Relaxed surfaces of Sc6Al2O (Fm-3m)

Miller indices refer to the conventional cell with roughly a = 8.8 Å. A slab's termination, or an adsorbate's site, needn't be the most stable one. Unless it was free, the lattice is the bulk crystal's, which may come from another functional.

A (100) slab (6 Al, 3 O and 18 Sc atoms), relaxed in r2SCAN+rVV10 with the first 9 atoms held:
27
Lattice="6.227 0 0 0 6.227 0 0 0 25.9268" pbc="T T F"
Sc 0 0 11.891
Al 3.113 0 11.872
Al 0 3.113 11.872
Sc 3.113 3.113 11.853
O 0 0 14.074
Sc 1.543 1.543 14.074
Sc 4.684 1.543 14.074
Sc 1.543 4.684 14.074
Sc 4.684 4.684 14.074
Sc 0 0 7.296
Sc 3.113 3.113 7.45
Al 3.113 0 7.646
Al 0 3.113 7.646
Sc 1.557 1.557 9.601
Sc 4.67 1.557 9.601
Sc 1.557 4.67 9.601
Sc 4.67 4.67 9.601
O 3.113 3.113 9.659
Sc 0 0 16.264
Al 3.113 0 16.333
Al 0 3.113 16.333
Sc 3.113 3.113 16.258
Sc 1.59 1.59 18.445
Sc 4.637 1.59 18.445
Sc 1.59 4.637 18.445
Sc 4.637 4.637 18.445
O 3.113 3.113 18.574

A (111) slab (12 Al, 6 O and 36 Sc atoms), relaxed in r2SCAN+rVV10:
54
Lattice="6.227 0 0 0 10.7855 0 0 0 30.153" pbc="T T F"
O 0 10.761 7.768
Sc 1.538 0.896 8.611
Sc 4.689 0.896 8.611
Sc 3.113 3.631 8.635
Sc 1.577 6.269 8.648
Sc 4.65 6.269 8.648
Sc 0 8.979 8.635
Al 0 3.608 8.839
Al 3.113 8.973 8.877
Sc 1.537 2.705 11.234
Sc 4.69 2.705 11.234
Sc 0 5.381 11.246
Al 3.113 5.397 11.196
Sc 3.113 10.752 11.245
Sc 1.575 8.099 11.265
Sc 4.652 8.099 11.265
Al 0 10.776 11.259
O 0 3.601 12.528
O 3.113 8.984 12.555
Sc 0 1.811 13.777
Al 3.113 1.801 13.799
Sc 1.547 4.491 13.783
Sc 4.68 4.491 13.783
Al 0 7.189 13.819
Sc 3.113 7.198 13.806
Sc 1.563 9.881 13.801
Sc 4.664 9.881 13.801
Al 0 3.597 16.334
Sc 3.113 3.587 16.347
Sc 1.563 0.904 16.352
Sc 4.664 0.904 16.352
Sc 1.547 6.294 16.37
Sc 4.68 6.294 16.37
Sc 0 8.974 16.376
Al 3.113 8.985 16.354
O 3.113 1.801 17.598
O 0 7.185 17.625
Al 0 0.01 18.894
Sc 3.113 0.034 18.908
Sc 1.575 2.687 18.888
Sc 4.652 2.687 18.888
Sc 0 5.404 18.907
Sc 1.537 8.081 18.919
Sc 4.69 8.081 18.919
Al 3.113 5.388 18.957
Al 3.113 1.812 21.276
Al 0 7.178 21.314
Sc 0 1.806 21.518
Sc 1.577 4.516 21.505
Sc 4.65 4.516 21.505
Sc 3.113 7.154 21.518
Sc 1.538 9.889 21.542
Sc 4.689 9.889 21.542
O 0 0.024 22.385

A (311) slab (8 Al, 4 O and 24 Sc atoms), relaxed in r2SCAN+rVV10:
36
Lattice="6.227 0 0 -3.1135 10.3263 0 0 0 24.2275" pbc="T T F"
Sc 0 3.143 7.402
Sc -1.529 7.891 7.571
Sc 1.529 7.891 7.571
Al 3.113 2.764 7.695
O 0 9.338 8.119
Sc 1.589 0.45 8.7
Sc 4.638 0.45 8.7
Sc 3.113 5.513 8.743
Al 0 5.681 8.907
Sc 1.556 3.281 10.106
Sc 4.671 3.281 10.106
Al 3.113 8.43 10.059
Sc 0 8.432 10.156
O 3.113 4.695 10.79
Sc 0 0.922 11.445
Al 3.113 0.924 11.408
Sc -1.584 6.092 11.448
Sc 1.584 6.092 11.448
Al 0 3.77 12.82
Sc 3.113 3.772 12.782
Sc -1.584 8.928 12.779
Sc 1.584 8.928 12.779
O -3.113 10.325 13.437
Sc 1.557 1.413 14.121
Sc 4.67 1.413 14.121
Sc 0 6.588 14.072
Al 3.113 6.59 14.168
Al 0 9.339 15.32
Sc 1.524 4.244 15.528
Sc 4.703 4.244 15.528
Sc 3.113 9.507 15.484
O 0 5.682 16.108
Al 0 1.93 16.532
Sc -1.529 7.129 16.656
Sc 1.529 7.129 16.656
Sc 3.113 1.551 16.825

A (110) slab (8 Al, 4 O and 24 Sc atoms), relaxed in r2SCAN+rVV10:
36
Lattice="6.227 0 0 0 8.8063 0 0 0 27.3808" pbc="T T F"
Sc 5.222 0 7.718
Sc 4.894 4.403 7.776
Sc 3.074 2.192 9.002
O 3.184 4.403 8.962
Sc 3.074 6.615 9.002
Al 6.039 2.226 9.232
Al 6.039 6.58 9.232
Sc 1.426 4.403 10.288
Sc 1.304 0 10.355
Sc 4.516 0 10.732
Sc 4.548 4.403 10.745
O 6.211 0 12.13
Al 3.077 2.211 12.066
Al 3.077 6.596 12.066
Sc 0.008 2.211 12.245
Sc 0.008 6.595 12.245
Sc 1.694 0 13.484
Sc 1.75 4.403 13.512
Sc 4.863 0 13.869
Sc 4.808 4.403 13.897
Sc 3.122 2.192 15.136
Sc 3.122 6.614 15.136
Al 6.191 2.192 15.314
O 3.097 4.403 15.251
Al 6.191 6.614 15.314
Sc 1.434 0 16.636
Sc 1.402 4.403 16.649
Sc 4.418 4.403 17.026
Sc 4.539 0 17.092
Al 2.926 2.177 18.149
Al 2.926 6.629 18.149
O 0.07 0 18.419
Sc 6.188 2.211 18.379
Sc 6.188 6.595 18.379
Sc 1.78 0 19.605
Sc 2.109 4.403 19.663
